Relaxed surfaces of HoPtSb (F-43m)

Miller indices refer to the conventional cell with roughly a = 6.5 Å. A slab's termination, or an adsorbate's site, needn't be the most stable one. Unless it was free, the lattice is the bulk crystal's, which may come from another functional.

A (100) slab (10 Ho, 10 Pt and 10 Sb atoms), relaxed in r2SCAN:
30
Lattice="6.548 0 0 0 6.548 0 0 0 31.71" pbc="T T F"
Pt 1.637 4.911 8.217
Sb 3.34 0.066 9.241
Sb 6.482 3.208 9.241
Ho 6.472 0.076 9.352
Ho 3.35 3.198 9.352
Pt 1.637 1.637 10.986
Pt 4.911 4.911 10.986
Sb 6.544 0.004 12.587
Ho 0.006 3.28 12.572
Sb 3.278 3.27 12.587
Ho 3.268 6.542 12.572
Pt 4.911 1.637 14.21
Pt 1.637 4.911 14.22
Sb 3.275 0 15.855
Ho 6.547 0 15.855
Ho 3.275 3.274 15.855
Sb 6.547 3.274 15.855
Pt 1.637 1.637 17.49
Pt 4.911 4.911 17.501
Ho 3.268 0.006 19.138
Ho 0.006 3.268 19.138
Sb 3.278 3.278 19.123
Sb 6.544 6.544 19.123
Pt 4.911 1.637 20.724
Pt 1.637 4.911 20.724
Ho 3.35 3.35 22.358
Ho 6.472 6.472 22.358
Sb 6.482 3.34 22.469
Sb 3.34 6.482 22.469
Pt 1.637 1.637 23.493

A (100) slab (5 Ho, 5 Pt and 5 Sb atoms), relaxed in r2SCAN with the first 6 atoms held:
15
Lattice="4.6301 0 0 0 4.6301 0 0 0 30.073" pbc="T T F"
Pt 2.315 0 12.581
Ho 0 0 14.218
Sb 2.315 2.315 14.218
Pt 0 2.315 15.855
Sb 0 0 17.492
Ho 2.315 2.315 17.492
Sb 2.315 2.315 7.61
Ho 0 0 7.725
Pt 0 2.315 9.357
Ho 2.315 2.315 10.937
Sb 0 0 10.955
Pt 2.315 0 19.086
Ho 0 0 20.711
Sb 2.315 2.315 20.856
Pt 0 2.315 22.042

A (110) slab (7 Ho, 7 Pt and 7 Sb atoms), relaxed in r2SCAN:
21
Lattice="4.6301 0 0 0 6.548 0 0 0 29.2304" pbc="T T F"
Sb 0 3.3 7.521
Ho 0 6.541 7.697
Pt 2.315 1.615 7.879
Ho 2.315 3.271 9.958
Pt 0 4.965 9.993
Sb 2.315 6.508 9.983
Ho 0 0.008 12.304
Pt 2.315 1.628 12.3
Sb 0 3.276 12.293
Ho 2.315 3.264 14.615
Pt 0 4.914 14.615
Sb 2.315 6.538 14.615
Ho 0 0.008 16.926
Pt 2.315 1.628 16.931
Sb 0 3.276 16.937
Pt 0 4.965 19.237
Sb 2.315 6.508 19.247
Ho 2.315 3.271 19.273
Pt 2.315 1.615 21.351
Ho 0 6.541 21.533
Sb 0 3.3 21.709

A (111) slab (4 Ho, 4 Pt and 4 Sb atoms), relaxed in r2SCAN with the first 6 atoms held:
12
Lattice="4.6301 0 0 -2.3151 4.0098 0 0 0 28.5717" pbc="T T F"
Sb 2.315 1.337 11.45
Pt 0 0 12.396
Ho 0 2.673 13.341
Sb 0 0 15.231
Pt 0 2.673 16.176
Ho 2.315 1.337 17.121
Sb 0 2.673 7.841
Pt 2.315 1.337 8.643
Ho 0 0 9.543
Sb 0 2.673 19.012
Pt 2.315 1.337 19.97
Ho 0 0 20.875

A (210) slab (10 Ho, 10 Pt and 10 Sb atoms), relaxed in r2SCAN with the first 12 atoms held:
30
Lattice="6.548 0 0 -3.274 7.3209 0 0 0 29.2497" pbc="T T F"
Ho 0 1.464 12.063
Sb 3.274 1.464 12.063
Pt 1.637 6.589 12.795
Sb 0 4.393 13.527
Ho 3.274 4.393 13.527
Pt 1.637 2.196 14.259
Sb 0 0 14.991
Ho 3.274 0 14.991
Pt -1.637 5.125 15.723
Ho 0 2.928 16.455
Sb 3.274 2.928 16.455
Pt 4.911 0.732 17.187
Sb -0.089 7.271 7.617
Ho 6.416 0.15 7.834
Pt 1.686 5.18 8.609
Ho 3.347 2.817 9.069
Sb 0.04 2.958 9.067
Pt 1.604 0.729 9.932
Ho 0.007 5.85 10.587
Sb 3.326 5.825 10.603
Pt 4.875 3.645 11.317
Ho 3.274 5.843 17.929
Sb 0.039 5.882 17.903
Pt 1.589 3.67 18.615
Ho 3.256 1.52 19.352
Sb 0.031 1.418 19.5
Pt -1.636 6.525 19.905
Ho 0.065 4.457 20.789
Sb 3.183 4.614 21.066
Pt 4.858 2.562 21.19

A (331) slab (10 Ho, 10 Pt and 10 Sb atoms), relaxed in r2SCAN with the first 12 atoms held:
30
Lattice="4.6301 0 0 2.3151 10.0912 0 0 0 29.6111" pbc="T T F"
Sb 4.63 4.249 12.177
Pt 2.315 2.656 12.552
Ho 4.63 1.062 12.928
Sb 2.315 7.967 13.679
Pt 4.63 6.373 14.054
Ho 2.315 4.78 14.43
Sb 2.315 1.593 15.181
Pt 0 0 15.557
Ho 4.63 8.498 15.932
Sb 4.63 5.311 16.683
Pt 2.315 3.718 17.059
Ho 4.63 2.124 17.434
Sb 4.63 3.009 7.747
Pt 2.315 1.612 8.295
Ho 2.315 9.995 8.459
Sb 2.315 6.915 9.043
Pt 4.63 5.297 9.552
Ho 2.315 3.788 9.914
Sb 2.315 0.495 10.721
Pt 2.315 9.041 11.051
Ho 4.63 7.39 11.37
Sb 2.315 9.043 18.226
Pt 4.63 7.504 18.554
Ho 2.315 5.869 18.92
Sb 2.315 2.566 19.669
Pt 4.63 1.038 20.079
Ho 4.63 9.48 20.567
Pt 2.315 4.703 21.31
Sb 4.63 6.39 21.311
Ho 4.63 3.224 21.79

A (310) slab (10 Ho, 10 Pt and 10 Sb atoms), relaxed in r2SCAN:
30
Lattice="6.548 0 0 0 10.3533 0 0 0 24.658" pbc="T T F"
Sb 6.439 7.161 7.612
Ho 3.17 7.377 7.787
Pt 4.987 1.81 8.101
Sb 3.235 10.282 8.634
Ho 0.1 10.141 8.688
Pt 1.663 5.315 8.906
Sb 0.099 3.14 9.623
Ho 3.295 3.085 9.746
Pt 4.848 8.277 9.834
Pt 1.627 1.019 10.765
Sb 3.31 6.212 10.809
Ho 6.543 6.227 10.773
Pt 4.903 4.138 11.8
Sb 6.546 9.319 11.832
Ho 3.258 9.332 11.865
Sb 3.272 2.07 12.826
Ho 6.532 2.056 12.793
Pt 1.629 7.251 12.858
Sb 0.036 5.177 13.849
Pt 4.901 0.017 13.893
Ho 3.269 5.162 13.885
Pt 1.574 3.112 14.824
Ho 0.021 8.304 14.912
Sb 3.373 8.248 15.035
Pt 4.937 6.074 15.752
Sb 6.509 1.107 16.024
Ho 3.374 1.248 15.97
Pt 1.713 9.578 16.557
Ho 6.444 4.011 16.871
Sb 3.165 4.228 17.046
